Relaxed structures: F-43m GaAs(110) on P21/c Ca3WO6(001)

3 cells of GaAs(110) on 2 of Ca3WO6(001), with [001] along [100]; the film is strained by −2.3% and −3.0% in the plane and +1.6% along its normal. The learned potential PET-MAD placed the film on the substrate, for up to three pairs of terminations. DFT then relaxed up to 6 Å on each side of the interface, with the rest of the substrate held and the rest of the film rigid, and the same atoms of each slab alone.

The interface (36 As, 30 Ca, 36 Ga, 60 O and 10 W atoms), relaxed in r2SCAN+rVV10:
172
Lattice="5.5181 0 0 0 11.6228 0 0 0 57.6" pbc="T T F"
O 0.948 4.418 7.048
O 0.948 10.23 7.048
O 1.636 1.131 7.578
Ca 2.792 3.073 7.617
O 1.636 6.942 7.578
Ca 2.792 8.884 7.617
W 0.288 5.799 8.017
W 0.288 11.61 8.017
O 4.601 1.487 8.211
O 4.601 7.299 8.211
O 4.194 4.713 8.323
O 4.194 10.525 8.323
Ca 3.065 0.414 9.678
Ca 5.452 3.156 9.737
O 0.895 5.412 9.688
Ca 3.065 6.225 9.678
Ca 5.452 8.967 9.737
O 0.895 11.223 9.688
O 2.243 2.666 9.922
O 2.243 8.477 9.922
O 3.798 4.499 11.217
O 3.798 10.31 11.217
O 4.402 1.844 11.297
O 4.402 7.655 11.297
W 2.839 2.919 11.732
W 2.839 8.73 11.732
Ca 0.091 5.791 11.806
Ca 0.091 11.603 11.806
O 1.284 3.922 12.154
O 1.284 9.733 12.154
O 1.936 1.302 12.316
O 1.936 7.113 12.316
O 3.485 3.217 13.544
O 3.485 9.028 13.544
Ca 0.178 2.558 13.693
Ca 0.178 8.369 13.693
Ca 2.752 5.464 13.789
Ca 2.752 11.275 13.789
O 4.964 0.311 13.938
O 4.964 6.122 13.938
O 0.994 4.208 15.166
O 0.994 10.019 15.166
O 1.647 1.016 15.328
O 1.647 6.827 15.328
W 0.073 0 15.733
Ca 2.833 2.906 15.733
W 0.073 5.811 15.733
Ca 2.833 8.717 15.733
O 4.019 4.796 16.137
O 4.019 10.607 16.137
O 4.671 1.604 16.299
O 4.671 7.415 16.299
O 0.702 5.5 17.528
O 0.702 11.312 17.528
Ca 2.913 0.348 17.676
Ca 2.913 6.159 17.676
Ca 5.487 3.253 17.773
Ca 5.487 9.065 17.773
O 2.18 2.595 17.921
O 2.18 8.406 17.921
O 3.729 4.51 19.15
O 3.729 10.321 19.15
O 4.381 1.89 19.312
O 4.381 7.701 19.312
Ca 0.049 0 19.716
W 2.808 2.906 19.716
Ca 0.049 5.811 19.716
W 2.808 8.717 19.716
O 1.235 3.922 20.12
O 1.235 9.733 20.12
O 1.887 1.302 20.283
O 1.887 7.113 20.283
O 3.415 3.231 21.531
O 3.436 9.006 21.509
Ca 0.126 2.566 21.646
Ca 0.12 8.356 21.63
Ca 2.712 11.276 21.696
O 4.896 0.338 21.844
Ca 2.692 5.474 21.773
O 4.942 6.089 21.95
O 0.983 10.038 22.985
O 0.897 4.149 23.2
O 1.601 1.049 23.26
O 1.598 6.838 23.368
W 0.033 11.602 23.634
Ca 2.742 8.755 23.696
Ca 2.809 2.923 23.752
W 0.006 5.809 23.786
O 3.997 10.543 23.994
O 4.591 1.57 24.236
O 3.93 4.832 24.211
O 4.602 7.424 24.338
Ca 2.751 0.26 25.309
O 0.653 11.228 25.331
Ca 0.142 3.171 25.546
O 0.733 5.432 25.467
Ca 2.766 6.356 25.533
Ca 5.432 9.143 25.739
O 2.11 8.694 26.03
O 2.062 2.24 26.114
Ga 2.667 9.223 27.789
As 3.98 11.309 27.8
Ga 2.634 1.826 27.871
As 4.172 3.65 27.987
As 4.249 7.396 27.967
Ga 2.96 5.533 28.656
As 1.218 1.59 29.896
As 1.241 9.406 29.861
Ga 5.234 11.298 29.871
Ga 5.35 3.521 30.088
Ga 5.351 7.504 30.113
As 1.187 5.514 30.195
Ga 2.524 1.587 31.987
Ga 2.518 9.424 31.979
As 4.006 11.313 32.003
As 3.967 3.526 32.071
Ga 2.624 5.501 32.131
As 3.956 7.485 32.079
As 1.217 1.629 34.07
Ga 5.319 3.565 34.07
As 1.217 5.503 34.07
Ga 5.319 7.439 34.07
As 1.217 9.377 34.07
Ga 5.319 11.313 34.07
Ga 2.56 1.628 36.1
As 3.976 3.566 36.1
Ga 2.56 5.502 36.1
As 3.976 7.44 36.1
Ga 2.56 9.376 36.1
As 3.976 11.314 36.1
As 1.217 1.629 38.129
Ga 5.319 3.565 38.129
As 1.217 5.503 38.129
Ga 5.319 7.439 38.129
As 1.217 9.377 38.129
Ga 5.319 11.313 38.129
Ga 2.56 1.628 40.158
As 3.976 3.566 40.158
Ga 2.56 5.502 40.158
As 3.976 7.44 40.158
Ga 2.56 9.376 40.158
As 3.976 11.314 40.158
As 1.217 1.629 42.187
Ga 5.319 3.565 42.187
As 1.217 5.503 42.187
Ga 5.319 7.439 42.187
As 1.217 9.377 42.187
Ga 5.319 11.313 42.187
Ga 2.56 1.628 44.217
As 3.976 3.566 44.217
Ga 2.56 5.502 44.217
As 3.976 7.44 44.217
Ga 2.56 9.376 44.217
As 3.976 11.314 44.217
Ga 5.335 3.564 46.221
Ga 5.335 7.438 46.221
Ga 5.335 11.312 46.221
As 1.242 1.627 46.265
As 1.242 5.501 46.265
As 1.242 9.376 46.265
As 3.973 3.561 48.242
As 3.973 7.435 48.242
As 3.973 11.309 48.242
Ga 2.542 1.624 48.369
Ga 2.542 5.498 48.369
Ga 2.542 9.372 48.369
Ga 0.218 3.558 49.875
Ga 0.218 7.432 49.875
Ga 0.218 11.306 49.875
As 1.425 1.62 50.572
As 1.425 5.494 50.572
As 1.425 9.369 50.572

The strained slab of F-43m GaAs(110) alone (36 As and 36 Ga atoms), relaxed in r2SCAN+rVV10:
72
Lattice="5.5181 0 0 0 11.6228 0 0 0 36" pbc="T T F"
As 4.168 3.548 6.567
As 4.168 7.423 6.566
As 4.168 11.296 6.566
Ga 2.961 1.611 7.268
Ga 2.961 5.486 7.268
Ga 2.961 9.36 7.268
Ga 5.284 3.549 8.769
Ga 5.284 7.424 8.769
Ga 5.284 11.298 8.769
As 1.201 1.612 8.899
As 1.201 5.487 8.899
As 1.201 9.361 8.899
Ga 2.563 1.612 10.923
As 3.991 3.549 10.87
Ga 2.563 5.486 10.922
As 3.991 7.423 10.869
Ga 2.563 9.361 10.922
As 3.991 11.298 10.869
As 1.205 1.611 12.925
Ga 5.308 3.547 12.925
As 1.205 5.486 12.925
Ga 5.308 7.422 12.925
As 1.205 9.36 12.925
Ga 5.308 11.296 12.925
Ga 2.548 1.61 14.955
As 3.964 3.548 14.955
Ga 2.548 5.485 14.955
As 3.964 7.423 14.955
Ga 2.548 9.359 14.955
As 3.964 11.297 14.955
As 1.205 1.611 16.984
Ga 5.308 3.547 16.984
As 1.205 5.486 16.984
Ga 5.308 7.422 16.984
As 1.205 9.36 16.984
Ga 5.308 11.296 16.984
Ga 2.548 1.61 19.013
As 3.964 3.548 19.013
Ga 2.548 5.485 19.013
As 3.964 7.423 19.013
Ga 2.548 9.359 19.013
As 3.964 11.297 19.013
As 1.205 1.611 21.042
Ga 5.308 3.547 21.042
As 1.205 5.486 21.042
Ga 5.308 7.422 21.042
As 1.205 9.36 21.042
Ga 5.308 11.296 21.042
Ga 2.548 1.61 23.072
As 3.964 3.548 23.072
Ga 2.548 5.485 23.072
As 3.964 7.423 23.072
Ga 2.548 9.359 23.072
As 3.964 11.297 23.072
As 1.231 1.61 25.12
Ga 5.323 3.547 25.076
As 1.231 5.484 25.12
Ga 5.323 7.421 25.076
As 1.231 9.358 25.12
Ga 5.323 11.295 25.076
As 3.962 3.543 27.097
As 3.962 7.418 27.097
As 3.962 11.292 27.097
Ga 2.531 1.606 27.224
Ga 2.531 5.481 27.224
Ga 2.531 9.355 27.224
Ga 0.207 3.54 28.729
Ga 0.207 7.415 28.729
Ga 0.207 11.289 28.729
As 1.413 1.603 29.427
As 1.413 5.477 29.427
As 1.413 9.351 29.427

The interface (36 As, 30 Ca, 36 Ga, 60 O and 10 W atoms), relaxed in r2SCAN+rVV10:
172
Lattice="5.5181 0 0 0 11.6228 0 0 0 57.6" pbc="T T F"
O 0.672 5.48 7.23
O 0.672 11.291 7.23
Ca 2.68 0.311 7.571
O 2.389 2.595 7.552
Ca 0.253 3.37 7.595
Ca 2.68 6.123 7.571
O 2.389 8.407 7.552
Ca 0.253 9.181 7.595
O 3.769 4.553 8.846
O 3.769 10.365 8.846
O 4.558 1.985 9.029
O 4.558 7.796 9.029
Ca 0.073 0.022 9.358
W 2.929 2.909 9.352
Ca 0.073 5.834 9.358
W 2.929 8.72 9.352
O 1.299 3.881 9.735
O 1.299 9.692 9.735
O 2.031 1.234 9.835
O 2.031 7.046 9.835
O 3.476 3.202 11.181
O 3.476 9.013 11.181
Ca 0.183 2.562 11.306
Ca 0.183 8.374 11.306
Ca 2.757 5.456 11.405
Ca 2.757 11.267 11.405
O 4.964 0.319 11.565
O 4.964 6.131 11.565
O 0.994 4.208 12.782
O 0.994 10.019 12.782
O 1.647 1.016 12.945
O 1.647 6.827 12.945
W 0.073 0 13.349
Ca 2.833 2.906 13.349
W 0.073 5.811 13.349
Ca 2.833 8.717 13.349
O 4.019 4.796 13.753
O 4.019 10.607 13.753
O 4.671 1.604 13.915
O 4.671 7.415 13.915
O 0.702 5.5 15.144
O 0.702 11.312 15.144
Ca 2.913 0.348 15.292
Ca 2.913 6.159 15.292
Ca 5.487 3.253 15.389
Ca 5.487 9.065 15.389
O 2.18 2.595 15.538
O 2.18 8.406 15.538
O 3.729 4.51 16.766
O 3.729 10.321 16.766
O 4.381 1.89 16.928
O 4.381 7.701 16.928
Ca 0.049 0 17.332
W 2.808 2.906 17.332
Ca 0.049 5.811 17.332
W 2.808 8.717 17.332
O 1.235 3.922 17.737
O 1.235 9.733 17.737
O 1.887 1.302 17.899
O 1.887 7.113 17.899
O 3.436 3.217 19.127
O 3.436 9.028 19.127
Ca 0.129 2.558 19.276
Ca 0.129 8.369 19.276
Ca 2.703 5.464 19.372
Ca 2.703 11.275 19.372
O 4.915 0.311 19.521
O 4.915 6.122 19.521
O 0.945 4.208 20.749
O 0.945 10.019 20.749
O 1.585 1.033 20.906
O 1.602 6.825 20.874
W 0.009 0.007 21.319
Ca 2.753 2.909 21.269
W 0.061 5.832 21.334
Ca 2.793 8.694 21.271
O 4.005 4.755 21.745
O 3.956 10.589 21.69
O 4.545 1.618 21.785
O 4.62 7.401 21.868
O 0.685 5.525 23.143
O 0.581 11.45 23.104
Ca 2.849 0.316 23.236
Ca 5.318 3.259 23.216
Ca 3.019 6.077 23.314
O 2.017 8.218 23.409
Ca 5.42 9.132 23.359
O 1.964 2.703 23.576
O 3.788 10.262 24.526
O 4.199 1.749 24.619
O 4.19 7.626 24.749
O 3.922 4.332 24.754
W 2.684 8.832 25.015
W 2.791 2.876 25.199
O 1.26 9.944 25.228
Ca 0.181 5.986 25.526
Ca 5.467 0.116 25.577
O 1.942 1.319 25.997
O 1.723 4.083 26.193
O 1.87 7.59 26.211
As 3.848 10.072 27.588
As 4.194 2.415 27.721
Ga 2.651 0.588 27.791
As 4.073 6.153 27.874
Ga 2.625 4.261 27.995
Ga 2.583 7.991 27.996
As 1.098 0.405 29.713
Ga 5.133 10.098 29.689
As 1.057 8.161 29.847
Ga 5.255 2.371 29.894
As 1.161 4.278 29.913
Ga 5.221 6.179 29.944
Ga 2.417 0.38 31.81
As 3.9 10.111 31.819
As 3.866 2.313 31.874
Ga 2.501 4.275 31.91
As 3.854 6.242 31.917
Ga 2.445 8.2 31.854
As 1.115 0.414 33.891
Ga 5.217 2.35 33.891
As 1.115 4.289 33.891
Ga 5.217 6.225 33.891
As 1.115 8.163 33.891
Ga 5.217 10.099 33.891
Ga 2.458 0.413 35.92
As 3.874 2.352 35.92
Ga 2.458 4.288 35.92
As 3.874 6.226 35.92
Ga 2.458 8.162 35.92
As 3.874 10.1 35.92
As 1.115 0.414 37.949
Ga 5.217 2.35 37.949
As 1.115 4.289 37.949
Ga 5.217 6.225 37.949
As 1.115 8.163 37.949
Ga 5.217 10.099 37.949
Ga 2.458 0.413 39.979
As 3.874 2.352 39.979
Ga 2.458 4.288 39.979
As 3.874 6.226 39.979
Ga 2.458 8.162 39.979
As 3.874 10.1 39.979
As 1.115 0.414 42.008
Ga 5.217 2.35 42.008
As 1.115 4.289 42.008
Ga 5.217 6.225 42.008
As 1.115 8.163 42.008
Ga 5.217 10.099 42.008
Ga 2.458 0.413 44.037
As 3.874 2.352 44.037
Ga 2.458 4.288 44.037
As 3.874 6.226 44.037
Ga 2.458 8.162 44.037
As 3.874 10.1 44.037
Ga 5.232 2.349 46.042
Ga 5.232 6.224 46.042
Ga 5.232 10.098 46.042
As 1.14 0.413 46.086
As 1.14 4.287 46.086
As 1.14 8.161 46.086
As 3.871 2.346 48.063
As 3.871 6.221 48.063
As 3.871 10.095 48.063
Ga 2.44 0.409 48.19
Ga 2.44 4.284 48.19
Ga 2.44 8.158 48.19
Ga 0.116 2.343 49.695
Ga 0.116 6.218 49.695
Ga 0.116 10.092 49.695
As 1.322 0.406 50.392
As 1.322 4.28 50.392
As 1.322 8.154 50.392
